Relaxed surfaces of Ti3Al5 (C2/m)

Miller indices refer to the conventional cell with roughly a = 9.8 Å, b = 5.6 Å, c = 9.8 Å, beta = 110.7°. A slab's termination, or an adsorbate's site, needn't be the most stable one. Unless it was free, the lattice is the bulk crystal's, which may come from another functional.

A (001) slab (20 Al and 12 Ti atoms), relaxed in r2SCAN:
32
Lattice="5.6088 0 0 2.8044 4.8837 0 0 0 31.0092" pbc="T T F"
Al 5.609 1.425 7.245
Al 4.191 3.887 7.323
Al 7.027 3.887 7.323
Ti 2.804 1.455 7.541
Al 1.388 0.587 9.703
Al 4.221 0.587 9.703
Ti 5.609 3.031 9.695
Ti 2.804 3.018 9.806
Ti 5.609 4.676 11.965
Al 1.401 2.234 12.051
Al 4.208 2.234 12.051
Ti 2.804 4.682 12.114
Al 4.228 3.81 14.313
Al 6.99 3.81 14.313
Ti 2.804 1.354 14.405
Al 5.609 1.357 14.368
Al 2.804 2.936 16.642
Ti 5.609 2.94 16.604
Al 1.424 0.484 16.696
Al 4.185 0.484 16.696
Ti 2.804 4.495 18.896
Al 1.404 2.06 18.958
Al 4.205 2.06 18.958
Ti 5.609 4.501 19.044
Ti 5.609 1.276 21.203
Ti 2.804 1.263 21.315
Al 4.192 3.706 21.306
Al 7.026 3.706 21.306
Ti 5.609 2.839 23.468
Al 1.386 0.407 23.686
Al 4.223 0.407 23.686
Al 2.804 2.869 23.764

A (11-1) slab (30 Al and 18 Ti atoms), relaxed in r2SCAN:
48
Lattice="5.6317 0 0 -0.1554 9.7731 0 0 0 26.2827" pbc="T T F"
Al 5.556 1.703 7.266
Al 1.285 4.128 7.28
Al 4.104 4.109 7.272
Al 2.602 6.541 7.334
Al 4.003 9.056 7.295
Ti 1.206 8.993 7.407
Ti 5.475 6.498 7.483
Ti 2.7 1.728 7.551
Ti 4.055 7.431 9.631
Al 2.798 0.031 9.695
Ti -0.001 0.129 9.669
Al 1.303 2.538 9.698
Al 4.149 2.484 9.711
Al 5.485 4.957 9.67
Al 1.245 7.369 9.664
Ti 2.691 4.894 9.756
Al 1.4 0.84 12.002
Ti 4.234 0.76 12.036
Al 2.766 3.238 11.994
Ti 5.559 3.328 11.968
Al 1.294 5.703 11.999
Al 4.124 5.742 11.954
Ti 2.654 8.076 11.992
Al 5.473 8.157 11.974
Ti 1.243 9.014 14.247
Al 0.003 1.616 14.308
Ti 2.822 1.697 14.291
Al 1.352 4.031 14.329
Al 4.182 4.07 14.284
Ti -0.082 6.445 14.315
Al 2.71 6.535 14.288
Al 4.077 8.933 14.281
Ti 2.786 4.879 16.526
Al 4.232 2.404 16.618
Al -0.008 4.817 16.613
Al 4.174 7.235 16.585
Al 1.327 7.289 16.572
Ti 5.478 9.644 16.613
Al 2.678 9.742 16.588
Ti 1.421 2.342 16.651
Ti 2.776 8.045 18.731
Ti 0.001 3.275 18.799
Ti 4.271 0.78 18.876
Al 2.874 3.232 18.949
Al 1.474 0.717 18.988
Al 4.191 5.645 19.003
Al 1.372 5.664 19.011
Al -0.08 8.07 19.017

A (111) slab (30 Al and 18 Ti atoms), relaxed in r2SCAN with the first 16 atoms held:
48
Lattice="5.6317 0 0 -0.201 11.3562 0 0 0 24.7161" pbc="T T F"
Ti 2.749 0.001 11.347
Ti 5.504 2.803 11.313
Al 2.614 8.549 11.344
Al 5.545 0.065 11.416
Al 2.686 2.89 11.372
Al 5.473 5.724 11.388
Ti 2.656 5.811 11.446
Ti 5.411 8.613 11.413
Ti 1.264 4.245 13.32
Al 1.288 1.479 13.356
Ti 4.103 1.549 13.403
Al 4.078 4.316 13.367
Al 1.192 7.113 13.362
Al 4.019 7.168 13.372
Al 1.146 9.983 13.351
Al 3.973 10.038 13.361
Al 5.574 0.033 7.36
Al 2.755 2.869 7.411
Ti 2.658 5.706 7.424
Al 5.478 5.702 7.392
Al 2.565 8.554 7.408
Ti -0.037 2.86 7.536
Ti 5.369 8.576 7.512
Ti 2.753 0.037 7.563
Al 4.142 1.443 9.387
Al 1.35 1.484 9.387
Al 4.087 4.296 9.358
Ti 1.264 4.378 9.423
Ti 4.063 7.048 9.37
Al 1.22 7.147 9.363
Al 3.975 9.926 9.379
Al 1.149 9.977 9.398
Al 5.458 5.73 15.34
Ti 2.624 5.784 15.342
Ti 5.412 8.567 15.278
Ti 2.482 11.341 15.317
Al 5.504 0.066 15.391
Al 2.654 2.883 15.378
Ti 5.438 2.951 15.405
Al 2.563 8.59 15.418
Al 1.245 1.439 17.315
Al 1.243 4.277 17.298
Al 4.007 4.337 17.346
Al 1.227 7.187 17.344
Al 4.07 7.229 17.332
Al 3.908 10.016 17.309
Ti 4.059 1.41 17.372
Ti 1.045 10.04 17.429
